Relaxed point defects in InZnSnN3 (C222)

Each is one defect in a periodic cell, named by the atoms that it adds and removes. Nearby atoms may have rearranged, and its site needn't be the most stable one. Unless it was free, the lattice is the bulk crystal's, which may come from another functional.

N in place of one In atom (In11N37Sn12Zn12, charge +3, atomic moments summing to 0.7 μB), loosely relaxed in r2SCAN+rVV10:
72
Lattice="0 0 9.6022 -7.2461 -7.2658 0 7.2461 -7.2658 0" pbc="T T T"
Zn -2.484 -12.011 0.016
Zn -0.005 -9.723 0.006
In -2.328 -7.28 0.003
In 2.34 -7.264 0.008
Zn 0.001 -4.845 0.017
Zn 2.523 -2.556 0.128
N 0.316 -0.341 0.346
N -6.325 -6.485 0.87
N -0.728 -0.967 0.955
N -1.217 -10.914 1.172
N -3.576 -8.585 1.179
N 1.156 -8.563 1.225
N -1.175 -5.971 1.23
N 3.608 -5.962 1.164
N -3.665 -3.674 1.182
N 1.234 -3.658 1.17
Sn -0.08 -12.173 2.335
In 4.888 -7.242 2.284
Sn -2.389 -9.745 2.447
Sn 2.38 -9.745 2.389
In -4.791 -7.334 2.384
Sn -2.415 -4.814 2.394
Sn 2.432 -4.825 2.443
Sn 0.085 -2.481 2.392
In -0.007 -7.258 2.486
N 1.18 -11.013 3.533
N 3.707 -8.577 3.51
N -1.244 -13.267 3.619
N -3.687 -5.962 3.572
N -1.216 -3.565 3.559
N 1.218 -1.285 3.61
N -1.23 -8.568 3.673
N 1.2 -5.924 3.678
N 3.601 -3.61 3.652
Zn -2.428 -12.061 4.814
Zn 2.381 -12.094 4.809
Zn -0.009 -9.778 4.767
In -2.496 -7.268 4.827
In 2.483 -7.275 4.764
In 7.233 -7.276 4.828
Zn -0.007 -4.727 4.826
Zn -2.417 -2.461 4.802
Zn 2.394 -2.445 4.849
N 1.226 -8.6 5.904
N -1.209 -5.945 5.933
N 1.189 -13.249 6.044
N -1.237 -10.884 5.977
N 3.621 -5.94 6.005
N -3.629 -3.645 5.964
N -3.746 -8.513 6.087
N 1.152 -3.509 6.091
N -1.232 -1.283 6.052
In 0.009 -7.284 7.116
Sn -0.006 -12.018 7.192
Sn -2.439 -9.696 7.193
Sn 2.397 -9.734 7.168
In 4.779 -7.268 7.243
Sn -2.408 -4.82 7.168
Sn 2.368 -4.789 7.2
Sn -0.097 -2.405 7.347
In -4.895 -7.198 7.357
N -1.394 -13.049 8.339
N 1.208 -10.901 8.436
N -1.164 -8.578 8.375
N 3.583 -8.575 8.434
N -3.572 -5.964 8.45
N 1.16 -5.974 8.383
N 3.572 -3.589 8.401
N -1.241 -3.667 8.476
N 0.908 -0.942 8.876
Zn 2.454 -12.052 9.486
Zn -2.586 -2.606 9.469

Zn in place of one N atom (In12N35Sn12Zn13, charge +1), loosely relaxed in r2SCAN+rVV10:
72
Lattice="0 0 9.6022 -7.2461 -7.2658 0 7.2461 -7.2658 0" pbc="T T T"
Zn -0.044 -9.559 0.037
In -2.412 -7.282 0.021
In 2.411 -7.263 0.015
Zn 0 -4.809 0.022
Zn 4.752 -4.784 0.045
Zn -2.377 -2.48 0.008
Zn 2.451 -2.541 0.007
In -6.988 -7.508 0.135
Zn 0.211 -12.118 0.193
N -1.213 -10.871 1.219
N 3.628 -10.892 1.224
N -3.612 -8.616 1.163
N 1.21 -8.562 1.216
N -1.198 -5.974 1.203
N 3.643 -5.983 1.207
N 1.216 -3.667 1.202
N -1.211 -1.357 1.211
In -4.951 -7.321 2.237
Sn -2.44 -9.723 2.432
Sn 2.411 -9.719 2.443
In 0.002 -7.263 2.438
In 4.868 -7.27 2.405
Sn -2.43 -4.844 2.419
Sn 2.426 -4.823 2.423
Sn -0.005 -2.531 2.435
Sn 0.019 -12.008 2.644
N -3.747 -6.019 3.516
N -1.212 -8.564 3.63
N 3.668 -8.574 3.621
N 1.244 -6.005 3.641
N -1.232 -3.681 3.649
N 3.625 -3.655 3.641
N 1.217 -1.346 3.617
N -1.239 -13.243 3.714
N 1.243 -10.8 3.774
In -2.496 -7.279 4.759
In 2.483 -7.276 4.84
Zn -4.791 -4.815 4.797
Zn 0.018 -4.847 4.782
Zn 4.787 -4.804 4.839
Zn -2.414 -2.475 4.818
Zn 2.417 -2.488 4.812
In -0.001 -0.081 4.814
Zn -0.012 -9.637 4.853
N -5.988 -6.016 5.941
N -1.225 -5.997 5.928
N -1.221 -10.874 5.959
N -3.633 -8.597 5.987
N 1.224 -8.55 6.04
N -3.625 -3.65 6.001
N 1.221 -3.697 5.952
N -1.223 -1.329 6.04
N 3.702 -6.002 6.075
Sn 0.026 -12.081 7.026
Sn -2.42 -9.731 7.212
Sn 2.452 -9.707 7.205
In -4.831 -7.312 7.204
In -0.01 -7.236 7.19
Sn -2.378 -4.825 7.161
Sn 2.418 -4.833 7.207
Sn 0.008 -2.546 7.177
In 4.914 -7.273 7.319
N 1.281 -1.444 8.342
N 1.183 -10.94 8.412
N -1.204 -8.549 8.392
N -3.601 -5.993 8.379
N 1.19 -5.965 8.433
N -1.211 -3.672 8.425
N 3.649 -3.675 8.405
N -1.005 -13.206 8.523
N 3.651 -8.585 8.465
Zn -4.517 -4.642 9.441

Zn in place of one N atom (In12N35Sn12Zn13, charge +3), loosely relaxed in r2SCAN+rVV10:
72
Lattice="0 0 9.6022 -7.2461 -7.2658 0 7.2461 -7.2658 0" pbc="T T T"
In 2.444 -7.268 0.014
Zn 0.011 -4.792 0.016
Zn -2.412 -2.467 0.012
N -1.248 -10.859 1.085
N -5.989 -6.025 1.079
N -3.627 -8.577 1.171
N 1.192 -8.57 1.196
N -1.21 -5.963 1.169
N 3.647 -5.972 1.223
N -3.632 -3.648 1.186
N 1.226 -3.631 1.168
N -1.223 -1.327 1.226
Sn 0.015 -12.072 2.113
Sn -2.424 -9.731 2.383
Sn 2.397 -9.749 2.374
In -4.834 -7.293 2.38
In 4.83 -7.282 2.408
In 0.008 -7.229 2.379
Sn -2.396 -4.798 2.388
Sn 2.408 -4.799 2.398
Sn 0.009 -2.504 2.402
N -1.121 -13.164 3.61
N -3.616 -10.893 3.603
N 3.607 -8.608 3.617
N -1.204 -8.55 3.583
N -3.642 -5.966 3.584
N 1.2 -5.957 3.614
N -1.209 -3.645 3.625
N 1.238 -1.332 3.594
Zn 0.162 -11.82 4.651
In 2.418 -7.253 4.788
In -2.408 -7.241 4.795
Zn 0.006 -4.798 4.794
Zn 4.711 -4.809 4.788
Zn -2.412 -2.483 4.791
Zn 2.42 -2.485 4.791
In -0.009 -0.134 4.788
Zn -0.175 -9.363 5.008
Zn -4.548 -4.957 4.972
N 1.125 -13.135 5.947
N -1.143 -10.937 5.995
N -3.63 -8.564 5.951
N 1.229 -8.527 6.036
N -1.19 -5.95 5.984
N 3.641 -5.978 5.993
N -3.6 -3.62 6.018
N 1.22 -3.648 5.969
N -1.232 -1.334 5.999
Sn -2.441 -9.704 7.204
Sn 2.424 -9.725 7.23
In -4.828 -7.274 7.185
In 4.821 -7.29 7.199
In 0.01 -7.198 7.249
Sn -2.37 -4.796 7.233
Sn 2.414 -4.81 7.195
Sn 0.009 -2.5 7.189
Sn -0.021 -12.074 7.416
N -3.608 -10.906 8.392
N -1.201 -8.554 8.377
N 3.641 -8.582 8.433
N -3.631 -5.971 8.369
N -1.194 -3.624 8.449
N 1.232 -1.317 8.363
N 1.232 -10.873 8.478
N 5.995 -6.017 8.476
N 1.229 -5.947 8.454
Zn -0.007 -9.655 9.577
In -2.426 -7.267 9.592
Zn -4.769 -4.815 9.572
Zn 4.766 -4.822 9.592
Zn 2.424 -2.475 9.586
In -0.01 -0.108 9.586

Zn in place of one N atom (In12N35Sn12Zn13, charge -1), loosely relaxed in r2SCAN+rVV10:
72
Lattice="0 0 9.6022 -7.2461 -7.2658 0 7.2461 -7.2658 0" pbc="T T T"
Zn -2.427 -12.062 0.007
Zn -0.02 -9.746 0.027
In -2.492 -7.264 0.03
In 2.417 -7.276 0.015
Zn -0.033 -4.791 0.016
Zn 2.397 -2.478 0.009
Zn -5.604 -5.853 0.977
N -1.244 -10.891 1.185
N 3.626 -10.857 1.212
N -3.574 -8.697 1.191
N 1.18 -8.575 1.185
N -1.246 -5.956 1.188
N 3.625 -5.962 1.192
N 1.183 -3.631 1.189
N -1.253 -1.316 1.199
Sn -0.076 -12.091 2.422
Sn -2.387 -9.777 2.437
Sn 2.344 -9.743 2.434
In -0.036 -7.27 2.381
In 4.806 -7.263 2.423
Sn -2.46 -4.837 2.437
Sn 2.409 -4.795 2.389
Sn -0.015 -2.465 2.406
In -4.631 -7.432 2.556
N -1.191 -8.583 3.63
N 3.589 -8.574 3.61
N 1.179 -5.964 3.565
N -1.23 -3.638 3.61
N 3.601 -3.639 3.64
N -1.303 -13.216 3.688
N 1.161 -10.891 3.681
N 1.202 -1.331 3.653
N -3.571 -5.968 3.774
In -0.013 -14.511 4.795
Zn 2.387 -12.062 4.819
Zn -0.026 -9.74 4.841
In 2.374 -7.246 4.775
Zn 0.015 -4.799 4.754
Zn -2.428 -2.452 4.763
Zn 2.419 -2.493 4.84
Zn -2.458 -12.043 4.858
In -2.358 -7.314 4.882
N 1.199 -13.225 6.004
N -1.224 -10.888 6.027
N 3.623 -10.877 5.952
N -3.642 -8.585 6.024
N 1.164 -8.535 5.987
N -1.101 -5.982 5.968
N 3.573 -5.962 5.986
N 1.196 -3.666 5.964
N -1.232 -1.311 5.96
Sn 2.412 -9.681 7.128
Sn -2.334 -4.785 7.074
Sn -0.018 -12.084 7.222
In -4.86 -7.264 7.215
In 4.792 -7.273 7.151
Sn 2.38 -4.814 7.221
Sn -0.003 -2.475 7.156
Sn -2.439 -9.739 7.254
In -0.004 -7.275 7.27
N -3.539 -5.944 8.288
N 1.229 -10.874 8.397
N 3.621 -8.578 8.404
N 5.947 -5.965 8.368
N 3.588 -3.654 8.432
N -1.214 -3.631 8.391
N 1.201 -1.351 8.387
N -1.226 -8.568 8.453
N 1.183 -5.959 8.464
Zn -4.397 -4.432 9.223
In 7.157 -7.313 9.537
Zn -2.384 -2.438 9.571

Zn in place of one N atom (In12N35Sn12Zn13, charge +2, atomic moments summing to 0.7 μB), loosely relaxed in r2SCAN+rVV10:
72
Lattice="0 0 9.6022 -7.2461 -7.2658 0 7.2461 -7.2658 0" pbc="T T T"
Zn -0.025 -9.543 0.028
In -2.402 -7.272 0.015
In 2.414 -7.263 0.01
Zn 0.005 -4.813 0.021
Zn 4.737 -4.798 0.034
Zn -2.38 -2.486 0.005
Zn 2.449 -2.539 0.01
In 0.178 -0.228 0.097
Zn 0.195 -12.12 0.18
N -1.19 -10.894 1.211
N -3.619 -8.6 1.163
N 1.214 -8.557 1.22
N -1.195 -5.971 1.204
N 3.646 -5.988 1.208
N 1.221 -3.667 1.2
N -3.617 -3.629 1.224
N -1.211 -1.359 1.221
In -4.91 -7.314 2.298
Sn -2.433 -9.716 2.427
Sn 2.411 -9.72 2.437
In 0.009 -7.252 2.438
In 4.849 -7.286 2.41
Sn -2.419 -4.837 2.42
Sn 2.426 -4.828 2.421
Sn -0.001 -2.54 2.434
Sn -0.026 -12.022 2.675
N -3.719 -6.008 3.536
N -1.204 -8.565 3.618
N 3.658 -8.586 3.628
N 1.243 -5.994 3.648
N 3.632 -3.65 3.625
N 1.217 -1.34 3.604
N -1.257 -13.268 3.721
N 1.241 -10.831 3.749
N -1.226 -3.675 3.652
Zn -0.011 -9.644 4.845
In -2.473 -7.281 4.77
In 2.473 -7.279 4.838
Zn -4.783 -4.82 4.808
Zn 0.024 -4.835 4.793
Zn 4.772 -4.804 4.84
Zn -2.414 -2.479 4.823
Zn 2.424 -2.487 4.805
In 0 -0.092 4.819
N -5.991 -6.019 5.937
N -1.212 -5.993 5.935
N -1.225 -10.878 5.951
N -3.631 -8.594 5.984
N 1.22 -8.563 6.034
N -3.624 -3.653 6.005
N 1.226 -3.676 5.964
N -1.218 -1.332 6.043
N 3.688 -5.998 6.069
Sn 0.024 -12.081 7.016
Sn -2.419 -9.732 7.207
Sn 2.454 -9.708 7.204
In -4.824 -7.303 7.2
In -0.004 -7.243 7.191
Sn -2.371 -4.822 7.163
Sn 2.415 -4.829 7.21
Sn 0.011 -2.534 7.191
In 4.897 -7.277 7.295
N 1.183 -10.949 8.415
N -1.204 -8.553 8.394
N -3.597 -5.99 8.379
N 1.192 -5.968 8.43
N -1.204 -3.67 8.428
N 3.648 -3.668 8.408
N 1.281 -1.414 8.367
N -1.028 -13.199 8.507
N 3.651 -8.586 8.461
Zn -4.512 -4.638 9.435

Zn in place of one Sn atom (In12N36Sn11Zn13, charge -2), relaxed in r2SCAN+rVV10:
72
Lattice="0 0 9.6022 -7.2461 -7.2658 0 7.2461 -7.2658 0" pbc="T T T"
In 0.023 -14.467 0.045
Zn 2.385 -12.085 0.031
Zn -2.382 -12.038 0.033
Zn -0.024 -9.79 0.038
In -2.424 -7.281 0.014
In 2.42 -7.28 0.005
Zn -0.001 -4.793 0.004
Zn -2.415 -2.467 0.007
Zn 2.42 -2.456 0.017
N 1.22 -13.195 1.204
N -1.187 -10.931 1.184
N -3.627 -8.574 1.217
N 1.198 -8.578 1.175
N -1.197 -5.962 1.189
N 3.619 -5.959 1.175
N -3.618 -3.628 1.176
N 1.201 -3.63 1.191
N -1.218 -1.295 1.173
Zn -0.001 -12.068 2.399
Sn -2.365 -9.783 2.378
Sn 2.365 -9.783 2.419
In -0.001 -7.285 2.397
In -4.861 -7.223 2.382
In 4.861 -7.222 2.416
Sn -2.424 -4.801 2.398
Sn 2.421 -4.8 2.4
Sn -0.002 -2.438 2.399
N -1.218 -13.197 3.597
N 1.193 -10.933 3.615
N -1.192 -8.583 3.621
N 3.63 -8.576 3.579
N -3.619 -5.961 3.626
N 1.196 -5.965 3.609
N -1.202 -3.63 3.607
N 3.619 -3.63 3.621
N 1.22 -1.298 3.622
In -0.02 -14.469 4.751
Zn -2.386 -12.085 4.767
Zn 2.384 -12.04 4.768
Zn 0.026 -9.793 4.762
In -2.415 -7.281 4.79
In 2.428 -7.281 4.783
Zn -0.001 -4.795 4.794
Zn -2.42 -2.456 4.781
Zn 2.415 -2.467 4.79
N 1.224 -13.228 5.999
N -1.213 -10.898 5.99
N -3.635 -8.572 5.993
N 1.202 -8.57 5.984
N -1.194 -5.966 5.982
N 3.618 -5.962 5.989
N -3.609 -3.632 5.983
N 1.201 -3.632 5.986
N -1.207 -1.298 5.972
Sn -0.001 -12.067 7.201
Sn -2.417 -9.735 7.205
Sn 2.416 -9.735 7.194
In -4.837 -7.263 7.208
In 0.001 -7.276 7.2
In 4.839 -7.262 7.19
Sn -2.411 -4.805 7.198
Sn 2.41 -4.804 7.203
Sn 0 -2.443 7.199
N -1.225 -13.226 8.406
N 1.214 -10.896 8.409
N -1.199 -8.57 8.412
N 3.639 -8.572 8.404
N -3.619 -5.962 8.413
N 1.194 -5.964 8.42
N -1.201 -3.631 8.412
N 3.61 -3.631 8.418
N 1.209 -1.298 8.427

Zn in place of one Sn atom (In12N36Sn11Zn13, charge -1, atomic moments summing to 0.8 μB), relaxed in r2SCAN+rVV10:
72
Lattice="0 0 9.6022 -7.2461 -7.2658 0 7.2461 -7.2658 0" pbc="T T T"
In 0.02 -14.474 0.043
Zn -2.396 -12.052 0.032
Zn 2.394 -12.085 0.034
Zn -0.005 -9.795 0.04
In -2.422 -7.276 0.01
In 2.417 -7.283 0.003
Zn -2.412 -2.466 0.005
Zn 2.416 -2.458 0.013
N 1.212 -13.191 1.209
N -1.199 -10.938 1.191
N -3.626 -8.576 1.209
N 1.196 -8.588 1.18
N -1.194 -5.963 1.186
N 3.614 -5.961 1.175
N -3.614 -3.632 1.176
N 1.2 -3.628 1.187
N -1.218 -1.295 1.176
Zn 0.014 -12.07 2.399
Sn -2.381 -9.771 2.395
Sn 2.379 -9.781 2.418
In 0.001 -7.282 2.399
In -4.85 -7.223 2.382
In 4.85 -7.23 2.406
Sn -2.414 -4.799 2.399
Sn 2.412 -4.8 2.401
Sn -0.001 -2.44 2.399
N -1.229 -13.178 3.578
N 1.185 -10.932 3.605
N -1.192 -8.582 3.622
N 3.631 -8.573 3.586
N -3.619 -5.957 3.625
N 1.195 -5.965 3.614
N -1.198 -3.629 3.613
N 3.612 -3.629 3.623
N 1.221 -1.288 3.617
In -0.011 -14.461 4.741
Zn -2.397 -12.075 4.769
Zn 2.388 -12.041 4.766
Zn 0.024 -9.791 4.763
In -2.413 -7.278 4.793
In 2.421 -7.282 4.789
Zn 0 -4.795 4.801
Zn -2.418 -2.457 4.783
Zn 2.414 -2.462 4.793
N 1.22 -13.219 5.988
N -1.214 -10.898 5.988
N -3.634 -8.569 5.995
N 1.2 -8.579 5.99
N -1.191 -5.973 5.99
N 3.625 -5.962 5.984
N -3.612 -3.634 5.978
N 1.206 -3.627 5.986
N -1.207 -1.281 5.958
Sn -0.005 -12.067 7.201
Sn -2.42 -9.739 7.205
Sn 2.42 -9.741 7.198
In -4.837 -7.258 7.203
In 0.001 -7.286 7.207
In 4.837 -7.262 7.195
Sn -2.408 -4.804 7.197
Sn 2.41 -4.806 7.202
Sn 0.001 -2.435 7.193
N -1.225 -13.225 8.41
N 1.214 -10.906 8.418
N -1.196 -8.593 8.433
N 3.638 -8.574 8.406
N -3.622 -5.961 8.412
N 1.195 -5.97 8.417
N -1.2 -3.623 8.406
N 3.614 -3.635 8.425
N 1.212 -1.293 8.422
Zn -0.001 -4.792 9.599

Zn in place of one In atom (In11N36Sn12Zn13, charge -1), loosely relaxed in r2SCAN+rVV10:
72
Lattice="0 0 9.6022 -7.2461 -7.2658 0 7.2461 -7.2658 0" pbc="T T T"
Zn 2.388 -12.089 0.014
Zn -0.001 -4.796 0
Zn -2.394 -2.449 0.015
N 1.161 -13.281 1.117
N -1.164 -1.255 1.117
N -1.211 -10.896 1.18
N -3.623 -8.574 1.181
N 1.192 -8.567 1.194
N -1.192 -5.965 1.196
N 3.624 -5.958 1.182
N -3.625 -3.635 1.18
N 1.211 -3.637 1.18
In -4.869 -7.26 2.345
In 4.867 -7.274 2.346
Sn 0.006 -12.105 2.353
Sn -2.415 -9.733 2.399
Sn 2.413 -9.734 2.4
In -0.001 -7.267 2.424
Sn -2.417 -4.8 2.401
Sn 2.412 -4.801 2.399
Sn -0.01 -2.429 2.353
N -1.22 -13.228 3.606
N 1.196 -10.913 3.598
N -1.209 -8.574 3.628
N 3.649 -8.568 3.59
N -3.651 -5.967 3.592
N 1.209 -5.962 3.629
N -1.198 -3.621 3.598
N 3.623 -3.634 3.621
N 1.219 -1.307 3.603
Zn -2.406 -12.067 4.804
Zn 2.404 -12.067 4.797
Zn 0 -9.754 4.8
In -2.451 -7.267 4.799
In 2.452 -7.267 4.8
Zn -0.002 -4.78 4.799
Zn -2.406 -2.466 4.796
Zn 2.405 -2.466 4.803
In 0.001 -0.001 4.799
N 1.217 -13.227 5.996
N -1.197 -10.913 6.002
N -3.648 -8.567 6.008
N 1.21 -8.572 5.971
N -1.211 -5.96 5.973
N 3.648 -5.966 6.01
N -3.624 -3.634 5.978
N 1.196 -3.62 6.001
N -1.218 -1.305 5.994
Sn -0.01 -12.106 7.247
Sn -2.416 -9.735 7.199
Sn 2.413 -9.733 7.201
In -0.001 -7.266 7.176
Sn -2.417 -4.8 7.202
Sn 2.413 -4.799 7.2
Sn 0.006 -2.429 7.246
In -4.87 -7.274 7.253
In 4.867 -7.26 7.253
N 1.21 -10.897 8.42
N -1.191 -8.568 8.403
N 3.625 -8.576 8.417
N -3.626 -5.959 8.419
N 1.191 -5.965 8.407
N -1.213 -3.636 8.421
N 3.622 -3.634 8.421
N -1.163 -13.281 8.484
N 1.162 -1.253 8.482
Zn -2.392 -12.087 9.586
Zn 0 -9.737 9.601
In -2.406 -7.266 9.6
In 2.408 -7.266 9.6
Zn 2.391 -2.446 9.585
Zn -0.003 -0.003 9.601

Sn in place of one N atom (In12N35Sn13Zn12, charge +1), relaxed in r2SCAN+rVV10:
72
Lattice="0 0 9.6022 -7.2461 -7.2658 0 7.2461 -7.2658 0" pbc="T T T"
In -2.43 -7.276 0.049
Zn 0.012 -4.787 0.051
Zn 2.365 -2.516 0.059
N 1.199 -13.284 1.086
N -1.291 -10.897 1.07
N 1.206 -8.534 1.086
N -3.543 -3.657 1.062
N -3.657 -8.58 1.208
N -1.202 -5.982 1.216
N 3.612 -5.959 1.18
N 1.187 -3.651 1.242
N -1.216 -1.321 1.18
Sn -0.135 -12.168 2.226
Sn 2.557 -9.642 2.216
Sn -2.439 -9.77 2.378
In -4.888 -7.273 2.376
In 0.038 -7.285 2.377
In 4.823 -7.268 2.361
Sn -2.416 -4.786 2.384
Sn 2.408 -4.824 2.422
Sn -0.021 -2.465 2.421
N -1.184 -8.603 3.598
N 3.694 -8.535 3.593
N -3.664 -5.96 3.606
N 1.189 -5.988 3.622
N 5.96 -6.002 3.592
N -1.227 -3.645 3.627
N 3.619 -3.641 3.624
N 1.205 -1.302 3.621
Sn 1.209 -10.891 4.094
Zn -2.437 -12.084 4.79
In -2.419 -7.281 4.799
In 2.428 -7.289 4.777
In 7.211 -7.264 4.775
Zn -0.01 -4.812 4.781
Zn -2.415 -2.465 4.789
Zn 2.412 -2.469 4.783
Zn -0.418 -9.397 5.238
Zn -4.452 -5.184 5.238
N 1.201 -3.642 5.933
N -3.638 -8.579 5.989
N -1.21 -5.967 5.983
N 3.608 -5.971 5.981
N -1.216 -1.314 5.978
N 1.205 -13.318 6.067
N -1.345 -10.915 6.1
N 1.179 -8.497 6.062
N -3.533 -3.641 6.077
Sn -0.026 -12.075 7.224
Sn 2.409 -9.737 7.219
In 4.819 -7.275 7.162
Sn 2.381 -4.808 7.164
Sn 0.012 -2.479 7.158
Sn -2.528 -9.734 7.32
In -4.827 -7.347 7.29
In -0.03 -7.206 7.285
Sn -2.335 -4.816 7.301
N -1.243 -13.251 8.402
N 1.196 -10.907 8.412
N -1.233 -8.564 8.429
N 3.638 -8.57 8.396
N -3.62 -5.985 8.423
N 1.18 -5.911 8.43
N -1.134 -3.625 8.441
N 1.213 -1.38 8.43
N 3.524 -3.666 8.46
In 2.432 -7.22 9.543
Zn -2.363 -2.446 9.548
In -0.031 -0.063 9.544
Zn 2.412 -12.078 9.577
Zn -0.011 -9.732 9.581
Zn 4.767 -4.837 9.556

Sn in place of one N atom (In12N35Sn13Zn12, charge +3), loosely relaxed in r2SCAN+rVV10:
72
Lattice="0 0 9.6022 -7.2461 -7.2658 0 7.2461 -7.2658 0" pbc="T T T"
In -2.429 -7.264 0.009
Zn 0.025 -4.773 0.024
Zn 4.716 -4.81 0.012
Zn 2.405 -2.488 0.007
Zn -2.388 -2.45 0.004
N -1.285 -10.833 1.021
N -5.95 -6.089 0.979
N 1.187 -8.501 1.117
N -3.567 -3.654 1.109
N -3.63 -8.582 1.179
N -1.205 -5.958 1.169
N 1.222 -3.633 1.203
N 3.649 -5.96 1.264
N -1.223 -1.327 1.267
Sn 0.175 -11.943 1.909
Sn 2.324 -9.822 2.235
Sn -2.428 -9.754 2.373
In -4.855 -7.299 2.364
In 4.832 -7.274 2.425
In 0.018 -7.23 2.359
Sn -2.402 -4.787 2.368
Sn 2.396 -4.808 2.43
Sn -0.001 -2.513 2.43
N 3.556 -8.668 3.548
N -0.958 -13.017 3.58
N -3.613 -10.898 3.615
N -1.214 -8.551 3.572
N -3.659 -5.965 3.571
N 1.192 -5.98 3.627
N -1.224 -3.662 3.634
N 1.237 -1.33 3.598
Sn 0.341 -11.63 4.685
In 2.42 -7.305 4.761
In -2.426 -7.246 4.794
Zn 0.001 -4.812 4.782
Zn 4.696 -4.798 4.811
Zn -2.454 -2.497 4.762
Zn 2.422 -2.478 4.786
In -0.013 -0.135 4.78
Zn -4.411 -4.99 5.038
Zn -0.211 -9.198 5.07
N 1.218 -3.653 5.931
N -3.639 -8.569 5.955
N 3.633 -6.004 5.965
N -1.199 -5.948 5.972
N -1.253 -1.343 5.963
N 1.082 -13.2 6.054
N -1.218 -10.979 6.112
N 1.23 -8.485 6.097
N -3.587 -3.607 6.071
Sn 0.009 -2.507 7.148
Sn -2.482 -9.701 7.245
In -4.829 -7.302 7.223
In 4.81 -7.307 7.183
Sn 2.411 -4.809 7.161
Sn 2.403 -9.729 7.268
In -0.002 -7.157 7.277
Sn -2.343 -4.793 7.256
Sn -0.071 -12.112 7.545
N 3.642 -8.577 8.436
N -1.227 -8.524 8.362
N -3.603 -5.988 8.352
N 1.235 -5.909 8.446
N -1.164 -3.609 8.444
N 3.59 -3.647 8.405
N 1.223 -1.36 8.361
N 1.217 -10.88 8.523
N 5.931 -6.067 8.544
Zn -4.706 -4.837 9.546
Zn -0.038 -9.589 9.556
In 2.465 -7.221 9.6
In -0.025 -0.168 9.585

Sn in place of one N atom (In12N35Sn13Zn12, charge +5), loosely relaxed in r2SCAN+rVV10:
72
Lattice="0 0 9.6022 -7.2461 -7.2658 0 7.2461 -7.2658 0" pbc="T T T"
Zn -0.104 -9.735 0.019
In -2.444 -7.36 0.005
In 2.324 -7.308 0.009
Zn -0.065 -5.123 0.025
Zn 4.719 -4.822 0.019
Zn -0.07 -2.656 0.015
Zn 2.492 -2.536 0.01
In -0.029 -14.411 0.058
Sn 2.242 -12.214 0.074
N 3.51 -10.97 1.199
N -1.31 -10.908 1.173
N -3.721 -8.591 1.191
N 1.108 -8.62 1.187
N -1.303 -6.04 1.226
N 3.555 -6.009 1.179
N -1.154 -1.375 1.227
N 1.094 -3.644 1.281
Sn -2.522 -9.751 2.432
Sn 2.294 -9.73 2.44
In -0.075 -7.339 2.443
In 4.737 -7.327 2.371
Sn -2.469 -4.87 2.45
Sn 2.35 -4.881 2.422
Sn -0.218 -11.972 2.531
In -4.876 -7.366 2.462
Sn -0.054 -2.516 2.689
N 1.143 -10.956 3.648
N -1.296 -8.62 3.638
N 3.57 -8.626 3.591
N -3.75 -6 3.606
N 1.128 -6.028 3.62
N 5.919 -6.014 3.594
N 3.533 -3.676 3.616
N -1.331 -3.717 3.717
N 1.171 -1.274 3.725
Zn 2.34 -12.119 4.838
Zn 4.683 -9.777 4.814
Zn -0.101 -9.745 4.834
In -2.514 -7.318 4.818
In 2.374 -7.305 4.808
In 7.154 -7.211 4.834
Zn -0.065 -4.933 4.818
Zn 4.701 -4.823 4.83
Zn 2.399 -2.523 4.831
N 5.886 -8.549 5.912
N 1.15 -3.707 5.915
N 1.152 -13.256 6.047
N 3.538 -10.957 6.008
N -1.29 -10.941 5.971
N -3.713 -8.615 6.019
N 1.136 -8.629 5.968
N -1.294 -6.028 6.004
N 3.568 -6.003 6.011
Sn -0.109 -2.491 6.949
Sn -0.11 -12.095 7.184
Sn -2.491 -9.783 7.204
Sn 2.357 -9.741 7.175
In -4.937 -7.365 7.197
In -0.07 -7.34 7.175
In 4.761 -7.283 7.239
Sn -2.48 -4.85 7.175
Sn 2.33 -4.845 7.198
N 1.141 -10.939 8.44
N -1.261 -8.631 8.401
N 3.542 -8.595 8.416
N -3.712 -6.017 8.438
N 1.128 -6.034 8.385
N 3.548 -3.689 8.409
N -1.272 -3.631 8.366
N 1.037 -1.398 8.434
N -1.28 -13.227 8.466
Zn 4.607 -9.767 9.565
